Relaxed crystal structures

Bi2MoO6 (P-421m), relaxed in r2SCAN+rVV10:
{"group": "P-42_1m", "cell": {"a": 5.471, "c": 8.982}, "sites": [["Bi", "2a", 0, 0, 0], ["Bi", "2c", 0, 0.5, 0.2959], ["Mo", "2c", 0, 0.5, 0.6905], ["O", "4e", 0.2039, 0.7039, 0.1324], ["O", "4e", 0.2068, 0.7068, 0.7908], ["O", "4e", 0.3262, 0.8262, 0.4323]]}

Bi2MoO6 (P21), relaxed in r2SCAN+rVV10:
{"group": "P2_1", "cell": {"a": 5.418, "b": 5.475, "c": 9.001, "beta": 89.69}, "sites": [["Bi", "2a", 0.752, 0.2402, 0.006], ["Bi", "2a", 0.2367, 0.2457, 0.7026], ["Mo", "2a", 0.2368, 0.2714, 0.3095], ["O", "2a", -0.0034, 0.0304, 0.8445], ["O", "2a", 0.4115, 0.406, 0.8961], ["O", "2a", 0.4835, 0.4433, 0.215], ["O", "2a", 0.0451, 0.0508, 0.2063], ["O", "2a", 0.0769, 0.4401, 0.4443], ["O", "2a", 0.4103, 0.0763, 0.4207]]}

Bi2O3 (Pnma), relaxed in r2SCAN+rVV10:
{"group": "Pnma", "cell": {"a": 14.756, "b": 4.261, "c": 5.54}, "sites": [["Bi", "4c", 0.0781, 0.25, 0.1988], ["Bi", "4c", 0.3301, 0.25, 0.2312], ["O", "4c", 0.1535, 0.25, 0.8819], ["O", "4c", 0.2056, 0.25, 0.3999], ["O", "4c", 0.4245, 0.25, 0.5595]]}

BiO (R-3m), relaxed in r2SCAN+rVV10:
{"group": "R-3m", "cell": {"a": 3.926, "c": 19.738}, "sites": [["Bi", "6c", 0, 0, 0.0755], ["O", "6c", 0, 0, 0.2699]]}

BiO (C2/m), relaxed in r2SCAN+rVV10:
{"group": "C2/m", "cell": {"a": 8.789, "b": 4.309, "c": 4.843, "beta": 90.92}, "sites": [["Bi", "4i", 0.3633, 0, 0.798], ["O", "4i", 0.1746, 0, 0.0678]]}

Bi2Mo3O12 (P-4), relaxed in r2SCAN+rVV10:
{"group": "P-4", "cell": {"a": 5.256, "c": 8.719}, "sites": [["Mo", "1a", 0, 0, 0], ["Bi", "2g", 0, 0.5, 0.2974], ["Mo", "2g", 0, 0.5, 0.6956], ["O", "4h", 0.8391, 0.2303, 0.1154], ["O", "4h", 0.3174, 0.2369, 0.2058], ["O", "4h", 0.6973, 0.175, 0.4296]]}

Bi2O3 (P21/c), relaxed in r2SCAN+rVV10:
{"group": "P2_1/a", "cell": {"a": 8.578, "b": 5.519, "c": 7.593, "beta": 103.54}, "sites": [["Bi", "4e", 0.9028, 0.7797, 0.3517], ["Bi", "4e", 0.1609, 0.1905, 0.1575], ["O", "4e", 0.8368, 0.9715, 0.0932], ["O", "4e", 0.9074, 0.4117, 0.2876], ["O", "4e", 0.1374, 0.832, 0.2805]]}

Bi6Mo2O15 (C2), relaxed in r2SCAN+D4:
{"group": "C2", "cell": {"a": 22.959, "b": 5.578, "c": 5.576, "beta": 87.49}, "sites": [["Bi", "4c", 0.0555, 0.0364, 0.7396], ["Bi", "4c", 0.061, 0.5032, 0.2736], ["Bi", "4c", 0.168, 0, 0.2364], ["Mo", "4c", 0.1771, 0.4871, 0.7269], ["O", "2a", 0, 0.3203, 0], ["O", "2b", 0, 0.254, 0.5], ["O", "2b", 0, 0.7394, 0.5], ["O", "4c", 0.1207, 0.2241, 0.5009], ["O", "4c", 0.0887, 0.8716, 0.1093], ["O", "4c", 0.1369, 0.3043, 0.9553], ["O", "4c", 0.1369, 0.7036, 0.544], ["O", "4c", 0.2148, 0.6756, 0.9167], ["O", "4c", 0.2335, 0.3353, 0.5756]]}

Bi6Mo2O15 (P1), relaxed in r2SCAN+rVV10:
{"group": "P1", "cell": {"a": 5.507, "b": 5.262, "c": 12.484, "alpha": 87.64, "beta": 74.99, "gamma": 90.37}, "sites": [["Bi", "1a", 0.981, 0.74, 0.113], ["Bi", "1a", 0.0758, 0.1943, 0.8781], ["Bi", "1a", 0.4476, 0.2603, 0.1169], ["Bi", "1a", 0.5338, 0.675, 0.8731], ["Bi", "1a", 0.8369, 0.2555, 0.3407], ["Bi", "1a", 0.164, 0.755, 0.6446], ["Mo", "1a", 0.3213, 0.7477, 0.3547], ["Mo", "1a", 0.7015, 0.2241, 0.6383], ["O", "1a", 0.3554, 0.9078, 0.0535], ["O", "1a", 0.2379, 0.4457, 0.998], ["O", "1a", 0.7313, 0.3723, -0.0551], ["O", "1a", 0.1034, 0.5437, 0.2395], ["O", "1a", 0.2539, 0.5214, 0.7848], ["O", "1a", 0.8091, 0.0978, 0.1881], ["O", "1a", 0.9184, 1.0101, 0.7522], ["O", "1a", 0.2065, 1.0255, 0.2891], ["O", "1a", 0.4535, 0.0058, 0.717], ["O", "1a", 0.5698, 0.5513, 0.2756], ["O", "1a", 0.8072, 0.4967, 0.707], ["O", "1a", 0.4836, 0.9024, 0.4376], ["O", "1a", 0.9284, 0.0667, 0.5391], ["O", "1a", 0.0941, 0.5742, 0.455], ["O", "1a", 0.5429, 0.3856, 0.5534]]}

Bi2O3 (P21/m), relaxed in r2SCAN+rVV10:
{"group": "P2_1/m", "cell": {"a": 5.809, "b": 4.316, "c": 7.5, "beta": 84.61}, "sites": [["Bi", "2e", 0.644, 0.25, 0.6815], ["Bi", "2e", 0.831, 0.25, 0.1893], ["O", "2e", 0.3017, 0.25, 0.7931], ["O", "2e", 0.8155, 0.25, 0.9169], ["O", "2e", 0.4743, 0.25, 0.3172]]}

Bi2MoO6 (C2), relaxed in r2SCAN+D4:
{"group": "I2", "cell": {"a": 5.492, "b": 5.49, "c": 17.757, "beta": 90.65}, "sites": [["Bi", "2a", 0, 0.745, 0], ["Bi", "2b", 0.5, 0.2415, 0], ["Bi", "4c", 0.5045, 0.7521, 0.1477], ["Mo", "4c", 0.987, 0.2695, 0.1536], ["O", "4c", 0.7246, 0.5324, 0.0729], ["O", "4c", 0.2997, 0.9537, 0.0636], ["O", "4c", 0.2074, 0.4608, 0.103], ["O", "4c", 0.7917, 0.0491, 0.1024], ["O", "4c", 0.825, 0.4367, 0.2198], ["O", "4c", 0.1647, 0.092, 0.2136]]}

Bi4Mo2O11(O2) (P1), relaxed in r2SCAN+rVV10:
{"group": "P1", "cell": {"a": 5.43, "b": 5.495, "c": 9.179, "alpha": 89, "beta": 90.8, "gamma": 90.68}, "sites": [["Bi", "1a", 0.752, 0.24, 0.006], ["Bi", "1a", 0.2461, 0.744, 0.9915], ["Bi", "1a", 0.228, 0.2592, 0.7106], ["Bi", "1a", 0.776, 0.7354, 0.29], ["Mo", "1a", 0.2406, 0.2712, 0.307], ["Mo", "1a", 0.7524, 0.778, 0.7013], ["O", "1a", 0.9869, 0.0389, 0.8484], ["O", "1a", 0.0088, 0.5315, 0.1532], ["O", "1a", 0.4044, 0.4078, 0.9017], ["O", "1a", 0.5998, 0.8967, 0.0991], ["O", "1a", 0.4928, 0.4308, 0.2133], ["O", "1a", 0.503, 0.9565, 0.7849], ["O", "1a", 0.0631, 0.0504, 0.1981], ["O", "1a", 0.9536, 0.5621, 0.8055], ["O", "1a", 0.9095, 0.9336, 0.5654], ["O", "1a", 0.3959, 0.086, 0.4279], ["O", "1a", 0.5818, 0.5676, 0.6028], ["O", "1a", 0.1678, 0.5463, 0.4348], ["O", "1a", 0.9621, 0.3646, 0.4303]]}

Bi8Mo4O23(O2) (P1), relaxed in r2SCAN+rVV10:
{"group": "P1", "cell": {"a": 7.698, "b": 7.74, "c": 9.061, "alpha": 89.4, "beta": 89.76, "gamma": 89.3}, "sites": [["Bi", "1a", 0.496, 0.744, 0.006], ["Bi", "1a", 1, 0.2434, 0.0096], ["Bi", "1a", 0.4992, 0.2496, 0.9951], ["Bi", "1a", 0.9946, 0.744, 0.9955], ["Bi", "1a", 0.2435, 0.0145, 0.7103], ["Bi", "1a", 0.7452, 0.5046, 0.7061], ["Bi", "1a", 0.7549, 0.9841, 0.2963], ["Bi", "1a", 0.2581, 0.4853, 0.2973], ["Mo", "1a", 0.2568, 0.0178, 0.3091], ["Mo", "1a", 0.7569, 0.5129, 0.312], ["Mo", "1a", 0.7654, 0.0008, 0.697], ["Mo", "1a", 0.2719, 0.5159, 0.6965], ["O", "1a", 0.0146, 0.0215, 0.8498], ["O", "1a", 0.5175, 0.519, 0.8481], ["O", "1a", 0.2716, 0.2612, 0.1584], ["O", "1a", 0.7681, 0.7641, 0.1543], ["O", "1a", 0.4107, 1.0036, 0.9006], ["O", "1a", 0.9103, 0.495, 0.8996], ["O", "1a", 0.7504, 0.158, 0.1063], ["O", "1a", 0.2497, 0.6516, 0.1042], ["O", "1a", 0.4645, 0.9719, 0.2157], ["O", "1a", 0.9653, 0.4788, 0.2168], ["O", "1a", 0.7265, 0.2146, 0.7823], ["O", "1a", 0.2396, 0.7241, 0.7916], ["O", "1a", 0.0555, 0.9948, 0.2021], ["O", "1a", 0.5527, 0.4994, 0.2073], ["O", "1a", 0.7572, 0.7967, 0.8053], ["O", "1a", 0.2558, 0.306, 0.7958], ["O", "1a", 0.9268, -0.0035, 0.5626], ["O", "1a", 0.4341, 0.5221, 0.5617], ["O", "1a", 0.2437, 0.8447, 0.4283], ["O", "1a", 0.7473, 0.3315, 0.4264], ["O", "1a", 0.581, 0.9775, 0.59], ["O", "1a", 0.0849, 0.5124, 0.5896], ["O", "1a", 0.3566, 0.1898, 0.4437], ["O", "1a", 0.1631, 0.2006, 0.4385], ["O", "1a", 0.7602, 0.6794, 0.4411]]}
